Relaxed surfaces of Y5Al3C4 (P4/mbm)

Miller indices refer to the conventional cell with roughly a = 10.9 Å, c = 3.5 Å. A slab's termination, or an adsorbate's site, needn't be the most stable one. Unless it was free, the lattice is the bulk crystal's, which may come from another functional.

A (001) slab with Al3Y13 beyond the crystal's formula (Al18C20Y38), relaxed in r2SCAN:
76
Lattice="10.9044 0 0 0 10.9044 0 0 0 25.8419" pbc="T T F"
Y 8.342 0.502 7.692
Y 0.502 2.562 7.692
Y 5.954 2.89 7.692
Y 2.89 4.95 7.692
Y 8.015 5.954 7.692
Y 4.95 8.015 7.692
Y 10.403 8.342 7.692
Y 2.562 10.403 7.692
Al 0 0 9.239
Al 5.452 5.452 9.239
C 7.185 1.733 9.334
C 1.733 3.719 9.334
C 9.171 7.185 9.334
C 3.719 9.171 9.334
Al 3.206 2.246 9.406
Al 8.658 3.206 9.406
Al 2.246 7.698 9.406
Al 7.698 8.658 9.406
Y 5.452 0 9.535
Y 0 5.452 9.535
Y 8.415 0.526 11.167
C 3.992 1.46 11.182
Y 0.526 2.49 11.167
Y 5.978 2.963 11.167
C 9.445 3.992 11.182
Y 2.963 4.926 11.167
Y 7.942 5.978 11.167
C 1.46 6.912 11.182
Y 4.926 7.942 11.167
Y 10.379 8.415 11.167
C 6.912 9.445 11.182
Y 2.49 10.379 11.167
Al 0 0 12.921
Y 5.452 0 12.921
C 7.215 1.762 12.921
Al 3.218 2.234 12.921
Al 8.67 3.218 12.921
C 1.762 3.69 12.921
Y 0 5.452 12.921
Al 5.452 5.452 12.921
C 9.142 7.215 12.921
Al 2.234 7.686 12.921
Al 7.686 8.67 12.921
C 3.69 9.142 12.921
Y 8.415 0.526 14.675
C 3.992 1.46 14.66
Y 0.526 2.49 14.675
Y 5.978 2.963 14.675
C 9.445 3.992 14.66
Y 2.963 4.926 14.675
Y 7.942 5.978 14.675
C 1.46 6.912 14.66
Y 4.926 7.942 14.675
Y 10.379 8.415 14.675
C 6.912 9.445 14.66
Y 2.49 10.379 14.675
Y 5.452 0 16.307
Y 0 5.452 16.307
Al 3.206 2.246 16.436
Al 8.658 3.206 16.436
Al 2.246 7.698 16.436
Al 7.698 8.658 16.436
C 7.185 1.733 16.508
C 1.733 3.719 16.508
C 9.171 7.185 16.508
C 3.719 9.171 16.508
Al 0 0 16.603
Al 5.452 5.452 16.603
Y 8.342 0.502 18.15
Y 0.502 2.562 18.15
Y 5.954 2.89 18.15
Y 2.89 4.95 18.15
Y 8.015 5.954 18.15
Y 4.95 8.015 18.15
Y 10.403 8.342 18.15
Y 2.562 10.403 18.15

A (001) slab with Al3C2Y13 beyond the crystal's formula (Al18C22Y38), relaxed in r2SCAN:
78
Lattice="10.9044 0 0 0 10.9044 0 0 0 25.8419" pbc="T T F"
Y 5.84 2.87 7.63
Y 2.582 10.516 7.63
Y 8.409 0.555 7.713
Y 0.528 2.535 7.73
Y 2.918 4.924 7.73
Y 7.995 5.973 7.694
Y 4.898 7.947 7.713
Y 10.383 8.362 7.694
C 3.982 1.471 7.833
Al 0.029 0.006 9.261
C 7.19 1.734 9.312
Al 5.446 5.423 9.261
C 9.155 7.201 9.311
C 3.718 9.166 9.312
Al 8.66 3.212 9.394
C 1.745 3.708 9.352
Al 2.24 7.696 9.394
Al 7.673 8.684 9.399
Y 5.365 0.087 9.47
Al 3.204 2.249 9.473
Y 10.902 5.455 9.518
Y 8.395 0.517 11.149
Y 4.935 7.962 11.149
C 4.009 1.444 11.185
Y 0.502 2.496 11.178
Y 6.005 2.975 11.178
C 9.428 4.006 11.179
Y 2.956 4.95 11.178
Y 7.934 5.993 11.162
C 1.446 6.928 11.179
Y 10.364 8.422 11.162
C 6.922 9.434 11.192
Y 2.478 10.351 11.178
Al 0 0 12.921
Y 5.452 0 12.921
C 7.216 1.764 12.921
Al 3.221 2.232 12.908
Al 8.673 3.221 12.921
C 1.764 3.688 12.919
Y 0 5.452 12.921
Al 5.452 5.452 12.921
C 9.14 7.216 12.923
Al 2.231 7.683 12.921
Al 7.684 8.673 12.934
C 3.688 9.14 12.921
Y 8.427 0.553 14.664
C 3.982 1.47 14.65
Y 0.54 2.482 14.68
Y 5.969 2.942 14.693
C 9.458 3.976 14.663
Y 2.97 4.912 14.68
Y 7.949 5.954 14.664
C 1.476 6.899 14.663
Y 4.899 7.93 14.664
Y 10.402 8.408 14.664
C 6.896 9.461 14.657
Y 2.51 10.387 14.693
Y 0.002 5.45 16.324
Al 3.231 2.221 16.443
Al 8.664 3.208 16.448
Al 2.244 7.693 16.448
Al 7.701 8.656 16.369
Y 5.539 10.817 16.372
C 7.186 1.738 16.53
C 1.749 3.703 16.531
C 9.16 7.197 16.49
C 3.714 9.171 16.53
Al 5.458 5.482 16.581
Al 10.875 10.898 16.581
C 6.923 9.434 18.009
Y 0.521 2.543 18.148
Y 6.007 2.957 18.129
Y 2.909 4.931 18.148
Y 7.987 5.98 18.112
Y 10.376 8.37 18.112
Y 2.495 10.35 18.129
Y 8.322 0.388 18.212
Y 5.064 8.035 18.212

A (001) slab with Al5Y13 beyond the crystal's formula (Al20C20Y38), relaxed in r2SCAN:
78
Lattice="10.9044 0 0 0 10.9044 0 0 0 29.3559" pbc="T T F"
Al 9.159 3.707 8.602
Y 8.523 0.677 9.424
Y 0.726 2.314 9.448
Y 6.129 3.071 9.424
Y 7.766 6.178 9.448
Y 2.921 4.932 9.482
Y 4.826 7.971 9.476
Y 10.384 8.373 9.482
Y 2.519 10.279 9.476
C 7.201 1.749 11.085
C 1.753 3.706 11.088
Al 5.381 5.458 11.101
C 9.158 7.205 11.088
C 3.697 9.149 11.12
Al 0.006 10.833 11.101
Al 3.265 2.269 11.183
Al 8.668 3.216 11.187
Y 10.82 5.368 11.21
Al 2.207 7.659 11.218
Al 7.721 8.717 11.183
Y 5.473 0.021 11.251
Y 8.409 0.522 12.925
C 4.02 1.447 12.934
Y 0.54 2.484 12.922
Y 5.974 2.957 12.925
C 9.473 4.02 12.915
Y 2.932 4.936 12.938
Y 7.936 5.992 12.922
Y 4.931 7.952 12.937
Y 10.388 8.384 12.938
C 6.899 9.472 12.934
Y 2.5 10.384 12.937
C 1.434 6.886 12.973
Al 0 0 14.678
Y 5.452 0 14.678
C 7.223 1.77 14.669
Al 3.227 2.225 14.678
Al 8.68 3.228 14.657
C 1.771 3.681 14.678
Y 0 5.452 14.678
Al 5.452 5.452 14.678
C 9.133 7.223 14.678
Al 2.224 7.676 14.699
Al 7.677 8.679 14.678
C 3.682 9.134 14.686
Y 8.404 0.521 16.419
C 4.006 1.432 16.421
Y 0.516 2.52 16.418
Y 5.973 2.952 16.419
C 9.47 4.018 16.383
Y 2.969 4.913 16.434
Y 7.972 5.969 16.418
C 1.432 6.884 16.441
Y 4.931 7.947 16.431
Y 10.365 8.421 16.434
C 6.885 9.458 16.421
Y 2.495 10.383 16.431
Al 8.698 3.245 18.138
Y 0.084 5.537 18.146
Y 5.432 10.884 18.104
C 7.207 1.755 18.236
Al 3.183 2.188 18.173
Al 2.236 7.688 18.169
Al 7.64 8.635 18.173
Al 10.899 0.071 18.255
C 1.747 3.699 18.268
Al 5.523 5.446 18.255
C 9.151 7.199 18.268
C 3.704 9.156 18.27
Y 8.386 0.626 19.88
Y 0.52 2.531 19.874
Y 6.078 2.934 19.88
Y 3.138 4.726 19.908
Y 7.984 5.972 19.874
Y 4.775 7.834 19.932
Y 10.178 8.591 19.908
Y 2.381 10.227 19.932
Al 1.745 7.198 20.754

A (001) slab with Y10 beyond the crystal's formula (Al18C24Y40), relaxed in r2SCAN:
82
Lattice="10.9044 0 0 0 10.9044 0 0 0 29.3559" pbc="T T F"
Y 0 5.452 7.962
Y 8.351 0.468 9.452
Y 0.526 2.535 9.48
Y 5.92 2.898 9.452
C 9.626 4.174 9.477
Y 2.917 4.926 9.48
Y 7.988 5.978 9.48
C 1.279 6.731 9.477
Y 4.984 8.006 9.452
Y 10.378 8.369 9.48
Y 2.554 10.437 9.452
Al 0 0 11.029
C 7.233 1.78 11.012
Al 5.452 5.452 11.029
C 3.672 9.124 11.012
Al 8.712 3.26 11.111
Al 2.193 7.645 11.111
Al 3.223 2.229 11.215
C 1.765 3.687 11.155
C 9.139 7.218 11.155
Al 7.681 8.675 11.215
Y 5.452 0 11.266
Y 0 5.452 11.29
Y 8.422 0.55 12.914
Y 0.54 2.482 12.938
Y 6.003 2.97 12.914
C 9.435 3.983 12.926
Y 2.97 4.912 12.938
Y 7.934 5.992 12.938
C 1.469 6.921 12.926
Y 4.902 7.935 12.914
Y 10.364 8.422 12.938
Y 2.482 10.354 12.914
C 4.038 1.414 12.951
C 6.866 9.49 12.951
Al 0 0 14.678
Y 5.452 0 14.678
C 7.224 1.772 14.678
Al 3.241 2.211 14.678
Al 8.671 3.219 14.678
C 1.774 3.678 14.678
Y 0 5.452 14.678
Al 5.452 5.452 14.678
C 9.13 7.226 14.678
Al 2.234 7.686 14.678
Al 7.663 8.693 14.678
C 3.681 9.133 14.678
Y 8.422 0.55 16.442
C 4.038 1.414 16.405
Y 0.54 2.482 16.418
Y 6.003 2.97 16.442
C 9.435 3.983 16.43
Y 2.97 4.912 16.418
Y 7.934 5.992 16.418
C 1.469 6.921 16.43
Y 4.902 7.935 16.442
Y 10.364 8.422 16.418
C 6.866 9.49 16.405
Y 2.482 10.354 16.442
Y 5.452 0 18.09
Al 3.223 2.229 18.141
Y 0 5.452 18.066
Al 7.681 8.675 18.141
Al 8.712 3.26 18.245
C 1.765 3.687 18.201
C 9.139 7.218 18.201
Al 2.193 7.645 18.245
Al 0 0 18.327
C 7.233 1.78 18.344
Al 5.452 5.452 18.327
C 3.672 9.124 18.344
Y 8.351 0.468 19.904
Y 0.526 2.535 19.876
Y 5.92 2.898 19.904
C 9.626 4.174 19.879
Y 2.917 4.926 19.876
Y 7.988 5.978 19.876
C 1.279 6.731 19.879
Y 4.984 8.006 19.904
Y 10.378 8.369 19.876
Y 2.554 10.437 19.904
Y 0 5.452 21.394

A (001) slab with Al2Y10 beyond the crystal's formula (Al20C24Y40), relaxed in r2SCAN:
84
Lattice="10.9044 0 0 0 10.9044 0 0 0 29.3559" pbc="T T F"
Y 0.019 5.471 7.917
Al 8.718 3.266 7.969
Y 8.36 0.533 9.377
Y 0.529 2.516 9.441
Y 5.985 2.908 9.377
Y 7.969 5.981 9.441
C 9.659 4.207 9.53
Y 2.922 4.927 9.492
C 1.323 6.775 9.47
Y 4.931 7.976 9.467
Y 10.38 8.374 9.492
Y 2.524 10.383 9.467
C 7.223 1.77 11.031
Al 5.443 5.455 11.028
C 3.672 9.124 11.037
Al 0.003 10.895 11.028
Al 8.708 3.256 11.126
Al 2.191 7.643 11.135
Al 3.205 2.232 11.215
C 1.773 3.693 11.162
Y 10.895 5.443 11.24
C 9.146 7.225 11.162
Al 7.684 8.658 11.215
Y 5.451 10.903 11.262
Y 8.418 0.549 12.895
C 4.036 1.417 12.941
Y 0.531 2.492 12.926
Y 6.001 2.965 12.895
C 9.432 3.979 12.938
Y 2.955 4.919 12.936
Y 7.945 5.983 12.926
C 1.483 6.935 12.942
Y 4.903 7.938 12.927
Y 10.372 8.407 12.936
C 6.87 9.488 12.941
Y 2.485 10.356 12.927
Al 0 0 14.678
Y 5.452 0 14.678
C 7.221 1.769 14.666
Al 3.237 2.215 14.678
Al 8.668 3.215 14.671
C 1.774 3.678 14.678
Y 0 5.452 14.678
Al 5.452 5.452 14.678
C 9.131 7.226 14.678
Al 2.237 7.689 14.685
Al 7.667 8.689 14.678
C 3.684 9.136 14.69
Y 8.419 0.549 16.429
C 4.035 1.416 16.415
Y 0.533 2.497 16.42
Y 6.001 2.967 16.429
C 9.422 3.97 16.414
Y 2.96 4.921 16.43
Y 7.949 5.985 16.42
C 1.473 6.925 16.418
Y 10.373 8.412 16.43
C 6.868 9.487 16.415
Y 4.903 7.939 16.461
Y 2.487 10.356 16.461
Y 5.453 0.001 18.094
Al 3.22 2.247 18.14
Y 0.009 5.461 18.116
Al 7.699 8.672 18.14
Al 8.713 3.261 18.221
C 1.759 3.679 18.194
C 9.132 7.211 18.194
Al 2.197 7.649 18.23
Al 10.901 0.01 18.328
C 7.233 1.78 18.319
Al 5.462 5.449 18.328
C 3.682 9.134 18.325
C 1.245 6.697 19.825
Y 8.38 0.522 19.889
Y 0.525 2.53 19.864
Y 5.974 2.928 19.889
C 9.581 4.129 19.886
Y 2.936 4.923 19.915
Y 7.983 5.977 19.864
Y 10.375 8.388 19.915
Y 4.919 7.997 19.979
Y 2.544 10.371 19.979
Y 10.886 5.433 21.439
Al 2.187 7.639 21.387

A (001) slab with Al4Y10 beyond the crystal's formula (Al22C24Y40), relaxed in r2SCAN:
86
Lattice="10.9044 0 0 0 10.9044 0 0 0 29.3559" pbc="T T F"
Y 0 5.452 7.876
Al 8.7 3.248 7.969
Al 2.205 7.657 7.969
Y 8.351 0.531 9.384
Y 5.983 2.899 9.384
Y 4.921 8.005 9.384
Y 2.553 10.373 9.384
Y 0.523 2.516 9.452
C 9.627 4.175 9.536
Y 2.937 4.929 9.452
Y 7.968 5.975 9.452
C 1.277 6.729 9.536
Y 10.381 8.389 9.452
Al 0 0 11.028
C 7.223 1.771 11.043
Al 5.452 5.452 11.028
C 3.682 9.134 11.043
Al 8.705 3.253 11.147
Al 2.2 7.652 11.147
Al 3.204 2.248 11.215
C 1.765 3.687 11.165
Y 0 5.452 11.207
C 9.139 7.217 11.165
Al 7.7 8.656 11.215
Y 5.452 0 11.273
Y 8.418 0.549 12.908
C 4.027 1.425 12.937
Y 0.528 2.504 12.923
Y 6.001 2.965 12.908
Y 2.948 4.924 12.923
Y 7.956 5.981 12.923
Y 4.903 7.939 12.908
Y 10.376 8.4 12.923
C 6.877 9.479 12.937
Y 2.487 10.356 12.908
C 9.416 3.964 12.951
C 1.489 6.941 12.951
Al 0 0 14.678
Y 5.452 0 14.678
C 7.216 1.764 14.678
Al 3.232 2.221 14.678
Al 8.662 3.21 14.678
C 1.772 3.68 14.678
Y 0 5.452 14.678
Al 5.452 5.452 14.678
C 9.132 7.224 14.678
Al 2.242 7.694 14.678
Al 7.673 8.684 14.678
C 3.688 9.14 14.678
Y 8.418 0.549 16.448
C 4.027 1.425 16.419
Y 0.528 2.504 16.432
Y 6.001 2.965 16.448
C 9.416 3.964 16.405
Y 2.948 4.924 16.432
Y 7.956 5.981 16.432
C 1.489 6.941 16.405
Y 4.903 7.939 16.448
Y 10.376 8.4 16.432
C 6.877 9.479 16.419
Y 2.487 10.356 16.448
Y 5.452 0 18.083
Al 3.204 2.248 18.14
Y 0 5.452 18.148
Al 7.7 8.656 18.14
Al 8.705 3.253 18.209
C 1.765 3.687 18.191
C 9.139 7.217 18.191
Al 2.2 7.652 18.209
Al 0 0 18.328
C 7.223 1.771 18.313
Al 5.452 5.452 18.328
C 3.682 9.134 18.313
C 9.627 4.175 19.819
C 1.277 6.729 19.819
Y 0.523 2.516 19.904
Y 2.937 4.929 19.904
Y 7.968 5.975 19.904
Y 10.381 8.389 19.904
Y 8.351 0.531 19.972
Y 5.983 2.899 19.972
Y 4.921 8.005 19.972
Y 2.553 10.373 19.972
Al 8.7 3.248 21.387
Al 2.205 7.657 21.387
Y 0 5.452 21.48

A (001) slab with Y8 beyond the crystal's formula (Al18C24Y38), relaxed in r2SCAN:
80
Lattice="10.9044 0 0 0 10.9044 0 0 0 25.8419" pbc="T T F"
Y 8.331 0.38 7.649
Y 5.832 2.879 7.649
Y 5.072 8.026 7.649
Y 2.574 10.525 7.649
Y 0.568 2.505 7.732
Y 2.947 4.885 7.732
Y 7.957 6.02 7.732
Y 10.337 8.399 7.732
C 3.922 1.53 7.794
C 6.982 9.375 7.794
Al 0 0 9.275
C 7.182 1.73 9.302
C 1.748 3.704 9.348
Al 5.452 5.452 9.275
C 9.157 7.2 9.348
C 3.723 9.175 9.302
Y 5.452 0 9.371
Al 8.656 3.203 9.372
Al 2.249 7.701 9.372
Al 3.212 2.24 9.479
Y 0 5.452 9.484
Al 7.693 8.664 9.479
Y 8.404 0.543 11.153
C 3.997 1.455 11.195
Y 0.507 2.497 11.173
Y 5.995 2.951 11.153
C 9.435 3.983 11.174
Y 2.955 4.946 11.173
Y 7.949 5.959 11.173
C 1.469 6.922 11.174
Y 4.91 7.953 11.153
Y 10.398 8.408 11.173
C 6.907 9.449 11.195
Y 2.501 10.362 11.153
Al 0 0 12.921
Y 5.452 0 12.921
C 7.214 1.762 12.921
Al 3.218 2.234 12.921
Al 8.67 3.217 12.921
C 1.76 3.693 12.921
Y 0 5.452 12.921
Al 5.452 5.452 12.921
C 9.145 7.212 12.921
Al 2.235 7.687 12.921
Al 7.687 8.67 12.921
C 3.69 9.142 12.921
C 3.997 1.455 14.647
C 6.907 9.449 14.647
Y 8.404 0.543 14.689
Y 0.507 2.497 14.669
Y 5.995 2.951 14.689
C 9.435 3.983 14.668
Y 2.955 4.946 14.669
Y 7.949 5.959 14.669
C 1.469 6.922 14.668
Y 4.91 7.953 14.689
Y 10.398 8.408 14.669
Y 2.501 10.362 14.689
Al 3.212 2.24 16.363
Y 0 5.452 16.358
Al 7.693 8.664 16.363
Y 5.452 0 16.471
C 7.182 1.73 16.54
Al 8.656 3.203 16.47
C 1.748 3.704 16.494
C 9.157 7.2 16.494
Al 2.249 7.701 16.47
C 3.723 9.175 16.54
Al 0 0 16.567
Al 5.452 5.452 16.567
C 3.922 1.53 18.048
C 6.982 9.375 18.048
Y 0.568 2.505 18.109
Y 2.947 4.885 18.109
Y 7.957 6.02 18.109
Y 10.337 8.399 18.109
Y 8.331 0.38 18.192
Y 5.832 2.879 18.192
Y 5.072 8.026 18.192
Y 2.574 10.525 18.192

A (001) slab with Al5C2Y13 beyond the crystal's formula (Al20C22Y38), relaxed in r2SCAN:
80
Lattice="10.9044 0 0 0 10.9044 0 0 0 29.3559" pbc="T T F"
Al 8.624 3.172 8.108
Y 8.325 0.436 9.377
Y 0.444 2.512 9.414
Y 5.888 2.873 9.377
Y 7.964 5.896 9.414
Y 2.926 4.909 9.494
Y 4.911 7.999 9.462
Y 10.361 8.378 9.494
Y 2.547 10.363 9.462
C 9.567 4.115 9.564
C 7.192 1.739 11.037
Al 5.439 5.444 11.004
Al 10.896 10.892 11.004
Al 8.654 3.202 11.147
C 1.742 3.721 11.103
C 9.174 7.194 11.103
C 3.701 9.153 11.095
Al 3.191 2.244 11.169
Y 10.81 5.358 11.243
Al 2.222 7.674 11.192
Al 7.696 8.643 11.169
Y 5.45 10.902 11.285
Y 8.41 0.521 12.89
C 3.989 1.445 12.932
Y 0.539 2.478 12.926
Y 5.973 2.958 12.89
C 9.434 3.982 12.907
Y 2.937 4.936 12.92
Y 7.93 5.992 12.926
Y 4.907 7.934 12.939
Y 10.389 8.389 12.92
C 6.897 9.441 12.932
Y 2.482 10.359 12.939
C 1.488 6.94 12.981
C 7.212 1.759 14.649
Al 8.662 3.21 14.64
Al 0 0 14.678
Y 5.452 0 14.678
Al 3.221 2.231 14.678
C 1.764 3.688 14.678
Y 0 5.452 14.678
Al 5.452 5.452 14.678
C 9.14 7.216 14.678
Al 2.242 7.694 14.716
Al 7.683 8.673 14.678
C 3.693 9.145 14.707
Y 8.423 0.545 16.417
C 4.007 1.463 16.424
Y 0.516 2.516 16.436
Y 5.997 2.97 16.417
C 9.416 3.964 16.375
Y 2.974 4.913 16.43
Y 7.968 5.968 16.436
C 1.471 6.923 16.449
Y 10.365 8.427 16.43
C 6.915 9.46 16.424
Y 4.931 7.947 16.466
Y 2.495 10.383 16.466
Y 5.454 0.002 18.071
Y 0.094 5.546 18.113
Al 3.208 2.262 18.187
Al 8.682 3.23 18.164
Al 2.25 7.702 18.209
Al 7.714 8.661 18.187
C 7.203 1.751 18.261
C 1.731 3.71 18.253
C 9.163 7.183 18.253
C 3.713 9.165 18.319
Al 0.008 0.013 18.352
Al 5.465 5.46 18.352
C 1.337 6.79 19.792
Y 8.357 0.541 19.894
Y 0.544 2.527 19.862
Y 5.993 2.905 19.894
Y 2.94 5.008 19.942
Y 7.979 5.996 19.862
Y 10.46 8.392 19.942
Y 5.017 8.032 19.979
Y 2.579 10.469 19.979
Al 2.28 7.733 21.248

A (001) slab with Al3Y11 beyond the crystal's formula (Al18C20Y36), relaxed in r2SCAN:
74
Lattice="10.9044 0 0 0 10.9044 0 0 0 25.8419" pbc="T T F"
Y 0.525 2.507 7.716
Y 6.088 2.936 7.677
Y 2.983 4.852 7.709
Y 8.065 6.158 7.725
Y 4.903 7.965 7.712
Y 2.428 10.274 7.714
Y 8.431 0.429 7.761
C 7.218 1.739 9.311
C 1.76 3.701 9.328
Al 5.504 5.459 9.253
C 3.72 9.149 9.338
Al 0.008 10.867 9.302
Al 3.19 2.183 9.415
Al 8.702 3.218 9.425
Al 2.33 7.617 9.42
Y 0.006 5.504 9.481
C 9.072 7.112 9.469
Al 7.682 8.635 9.481
Y 5.464 10.888 9.5
C 1.446 6.89 11.14
Y 10.361 8.404 11.072
Y 8.419 0.528 11.181
C 4.019 1.441 11.174
Y 0.521 2.507 11.19
Y 5.985 2.947 11.154
C 9.457 3.989 11.208
Y 2.965 4.9 11.163
Y 7.948 5.947 11.207
Y 4.936 7.944 11.189
C 6.876 9.469 11.207
Y 2.499 10.371 11.163
Al 0 0 12.921
Y 5.452 0 12.921
C 7.226 1.775 12.924
Al 3.221 2.222 12.912
Al 8.688 3.217 12.949
C 1.766 3.679 12.907
Y 0 5.452 12.921
Al 5.452 5.452 12.921
C 9.139 7.226 12.935
Al 2.216 7.687 12.893
Al 7.683 8.683 12.929
C 3.679 9.129 12.918
C 4.028 1.436 14.635
Y 2.956 4.957 14.635
C 1.447 6.916 14.634
Y 8.405 0.534 14.679
Y 5.969 2.961 14.653
C 9.458 4.014 14.701
Y 7.94 6.005 14.679
Y 4.92 7.957 14.688
Y 10.384 8.397 14.652
C 6.885 9.463 14.668
Y 2.485 10.376 14.661
Y 0.543 2.5 14.77
Y 5.441 0.017 16.342
Al 3.223 2.27 16.361
Al 8.574 3.287 16.422
C 1.832 3.793 16.373
Y 10.898 5.4 16.361
Al 2.203 7.686 16.417
Al 7.714 8.721 16.427
Al 10.897 0.037 16.54
C 7.184 1.755 16.503
C 9.145 7.203 16.514
C 3.687 9.166 16.531
Al 5.4 5.446 16.589
Y 8.476 0.63 18.128
Y 6.001 2.939 18.13
Y 2.84 4.747 18.117
Y 7.922 6.052 18.133
Y 10.379 8.397 18.126
Y 2.473 10.476 18.081
Y 4.817 7.968 18.165

A (001) slab with Al3C2Y11 beyond the crystal's formula (Al18C22Y36), relaxed in r2SCAN:
76
Lattice="10.9044 0 0 0 10.9044 0 0 0 25.8419" pbc="T T F"
Y 0.275 2.635 7.621
Y 6.676 3.156 7.64
Y 3.07 4.752 7.707
Y 8.141 6.096 7.685
Y 4.883 7.944 7.704
Y 2.352 10.256 7.731
C 9.107 3.899 7.787
Y 8.484 0.352 7.859
C 1.729 3.704 9.282
Al 5.523 5.443 9.266
C 3.692 9.14 9.305
Y 5.447 0.016 9.434
Al 0.027 0.076 9.376
C 7.26 1.715 9.378
Al 3.089 2.118 9.373
Al 2.327 7.577 9.406
Y 10.863 5.454 9.471
C 9.073 7.098 9.492
Al 7.626 8.588 9.489
Al 8.792 3.1 9.588
Y 10.356 8.405 11.031
C 3.98 1.45 11.142
Y 5.949 2.933 11.134
Y 2.955 4.897 11.137
C 1.437 6.885 11.135
Y 8.389 0.47 11.226
Y 0.567 2.495 11.234
C 9.519 4.013 11.238
Y 7.941 5.945 11.215
Y 4.919 7.938 11.184
C 6.844 9.447 11.217
Y 2.505 10.359 11.159
Al 0 0 12.921
Y 5.452 0 12.921
C 7.225 1.777 12.925
Al 3.243 2.242 12.91
C 1.785 3.688 12.914
Y 0 5.452 12.921
Al 5.452 5.452 12.921
C 9.119 7.217 12.928
Al 2.206 7.691 12.892
Al 7.662 8.662 12.932
C 3.68 9.127 12.917
Al 8.698 3.214 12.95
C 4.061 1.458 14.625
Y 2.964 4.959 14.627
C 1.385 6.891 14.604
Y 10.337 8.409 14.607
Y 2.516 10.435 14.616
Y 8.4 0.545 14.683
Y 5.986 2.966 14.658
C 9.467 4.019 14.706
Y 7.949 6.007 14.705
Y 4.955 7.972 14.708
C 6.924 9.455 14.7
Y 0.549 2.5 14.811
Al 2.112 7.805 16.254
Al 3.279 2.317 16.353
Al 8.578 3.328 16.436
C 1.831 3.806 16.35
Y 0.042 5.451 16.371
Y 5.458 10.888 16.407
C 7.212 1.765 16.537
Al 7.816 8.786 16.469
C 3.645 9.19 16.464
Al 10.877 10.828 16.466
Al 5.382 5.461 16.576
C 9.175 7.2 16.56
Y 2.421 10.552 17.983
Y 8.552 0.649 18.111
Y 6.022 2.96 18.138
Y 7.834 6.153 18.135
C 1.798 7.006 18.055
Y 2.763 4.808 18.157
Y 4.229 7.748 18.202
Y 10.63 8.269 18.221

A (001) slab with C2Y10 beyond the crystal's formula (Al18C26Y40), relaxed in r2SCAN:
84
Lattice="10.9044 0 0 0 10.9044 0 0 0 29.3559" pbc="T T F"
Y 0.004 5.448 7.954
Y 5.805 2.86 9.39
Y 2.592 10.552 9.39
Y 8.451 0.551 9.464
Y 0.564 2.54 9.49
C 9.642 4.158 9.473
Y 2.912 4.889 9.49
Y 7.984 5.959 9.468
C 1.294 6.715 9.473
Y 4.901 7.906 9.464
Y 10.398 8.372 9.468
C 4.007 1.446 9.638
Al 0.036 0.007 11.041
C 7.245 1.77 10.992
Al 5.445 5.416 11.041
C 3.682 9.112 10.992
Al 8.701 3.27 11.097
C 9.128 7.229 11.119
Al 2.182 7.656 11.097
Y 5.397 0.055 11.216
C 1.772 3.68 11.178
Al 7.666 8.691 11.188
Al 3.222 2.23 11.271
Y 10.903 5.454 11.281
Y 8.409 0.541 12.899
Y 0.521 2.489 12.947
Y 6.024 2.976 12.921
C 9.421 3.99 12.923
Y 2.963 4.931 12.947
Y 7.928 6.005 12.925
C 1.462 6.935 12.923
Y 4.911 7.948 12.899
Y 10.352 8.429 12.925
C 6.882 9.475 12.947
Y 2.476 10.333 12.921
C 4.043 1.409 12.959
Al 0 0 14.678
Y 5.452 0 14.678
C 7.223 1.77 14.678
Al 3.239 2.213 14.676
Al 8.671 3.219 14.678
C 1.772 3.68 14.681
Y 0 5.452 14.678
Al 5.452 5.452 14.678
C 9.132 7.224 14.675
Al 2.233 7.686 14.678
Al 7.666 8.691 14.68
C 3.682 9.134 14.678
Y 8.428 0.572 16.435
C 4.022 1.43 16.408
Y 0.552 2.476 16.431
C 9.442 3.969 16.433
Y 2.977 4.9 16.431
Y 7.941 5.973 16.409
C 1.483 6.914 16.433
Y 4.881 7.929 16.435
Y 10.384 8.415 16.409
C 6.861 9.495 16.397
Y 5.993 2.957 16.457
Y 2.496 10.364 16.457
Y 0.001 5.451 18.075
Al 7.682 8.674 18.085
Y 5.508 10.849 18.14
Al 3.239 2.213 18.168
C 1.777 3.676 18.237
C 9.132 7.224 18.178
Al 8.722 3.249 18.259
Al 5.459 5.488 18.315
Al 2.204 7.634 18.259
Al 10.869 10.897 18.315
C 7.222 1.793 18.364
C 3.66 9.134 18.364
C 6.898 9.459 19.718
Y 0.506 2.532 19.888
Y 6.004 2.998 19.892
C 9.611 4.189 19.882
Y 2.92 4.946 19.888
Y 7.992 6.016 19.866
C 1.263 6.746 19.882
Y 10.341 8.364 19.866
Y 2.454 10.353 19.892
Y 8.312 0.352 19.965
Y 5.1 8.045 19.965
Y 10.9 5.456 21.402
